Relaxed surfaces of GeCu3 (Pmmn)

Miller indices refer to the conventional cell with roughly a = 5.2 Å, b = 4.2 Å, c = 4.5 Å. A slab's termination, or an adsorbate's site, needn't be the most stable one. Unless it was free, the lattice is the bulk crystal's, which may come from another functional.

A (010) slab (12 Cu and 4 Ge atoms), relaxed in r2SCAN:
16
Lattice="4.5273 0 0 0 5.2372 0 0 0 20.3993" pbc="T T F"
Ge 3.035 0 6.976
Cu 0.753 1.295 7.085
Cu 3.043 2.619 7.077
Cu 0.753 3.942 7.085
Ge 1.464 2.619 9.096
Cu 1.542 0 9.18
Cu 3.774 1.275 9.168
Cu 3.774 3.962 9.168
Cu 0.753 1.344 11.231
Cu 2.986 2.619 11.219
Cu 0.753 3.894 11.231
Ge 3.064 0 11.304
Cu 1.484 0 13.323
Cu 3.774 1.323 13.314
Cu 3.774 3.914 13.314
Ge 1.492 2.619 13.424

A (010) slab with S added as an adsorbate (24 Cu, 8 Ge and 1 S atoms), relaxed in r2SCAN with the first 16 atoms held:
33
Lattice="4.5273 5.2372 0 -4.5273 5.2372 0 0 0 20.3993" pbc="T T F"
Ge -1.492 5.237 5.726
Ge 3.035 5.237 5.726
Cu 0.753 1.295 5.835
Cu -1.484 2.619 5.827
Cu 0.753 3.942 5.835
Cu 0.753 6.532 5.835
Cu -1.484 7.856 5.827
Cu 0.753 9.179 5.835
Ge 1.464 2.619 7.846
Ge 1.464 7.856 7.846
Cu -0.753 1.275 7.918
Cu -0.753 3.962 7.918
Cu -2.986 5.237 7.93
Cu 1.542 5.237 7.93
Cu -0.753 6.512 7.918
Cu -0.753 9.199 7.918
Cu 0.785 1.298 10.038
Cu -1.525 2.633 10.003
Cu 0.73 3.882 9.979
Ge -1.461 5.237 10.033
Ge 3.042 5.237 10.029
Cu 0.73 6.592 9.979
Cu -1.525 7.842 10.003
Cu 0.785 9.176 10.038
Cu -0.759 1.312 12.081
Ge 1.488 2.653 12.139
Cu 1.529 5.237 12.053
Ge 1.488 7.822 12.139
Cu -0.759 9.162 12.081
Cu -0.716 3.88 12.15
Cu -0.716 6.594 12.15
Cu -3.092 5.237 12.271
S -1.41 5.237 13.764

A (010) slab with S added as an adsorbate (24 Cu, 8 Ge and 1 S atoms), relaxed in r2SCAN with the first 16 atoms held:
33
Lattice="4.5273 5.2372 0 -4.5273 5.2372 0 0 0 20.3993" pbc="T T F"
Ge -1.492 5.237 5.726
Ge 3.035 5.237 5.726
Cu 0.753 1.295 5.835
Cu -1.484 2.619 5.827
Cu 0.753 3.942 5.835
Cu 0.753 6.532 5.835
Cu -1.484 7.856 5.827
Cu 0.753 9.179 5.835
Ge 1.464 2.619 7.846
Ge 1.464 7.856 7.846
Cu -0.753 1.275 7.918
Cu -0.753 3.962 7.918
Cu -2.986 5.237 7.93
Cu 1.542 5.237 7.93
Cu -0.753 6.512 7.918
Cu -0.753 9.199 7.918
Cu 0.77 1.352 10.022
Cu -1.509 2.563 10.007
Cu 0.737 3.917 9.959
Ge 3.074 5.237 10.049
Cu 0.737 6.557 9.959
Cu -1.509 7.911 10.007
Cu 0.77 9.122 10.022
Ge -1.539 5.237 10.086
Cu 1.488 5.237 12.042
Ge 1.497 2.665 12.13
Cu -0.732 3.938 12.072
Cu -0.732 6.536 12.072
Ge 1.497 7.81 12.13
Cu -0.781 1.407 12.197
Cu -2.964 5.237 12.237
Cu -0.781 9.067 12.197
S 4.44 5.237 13.767
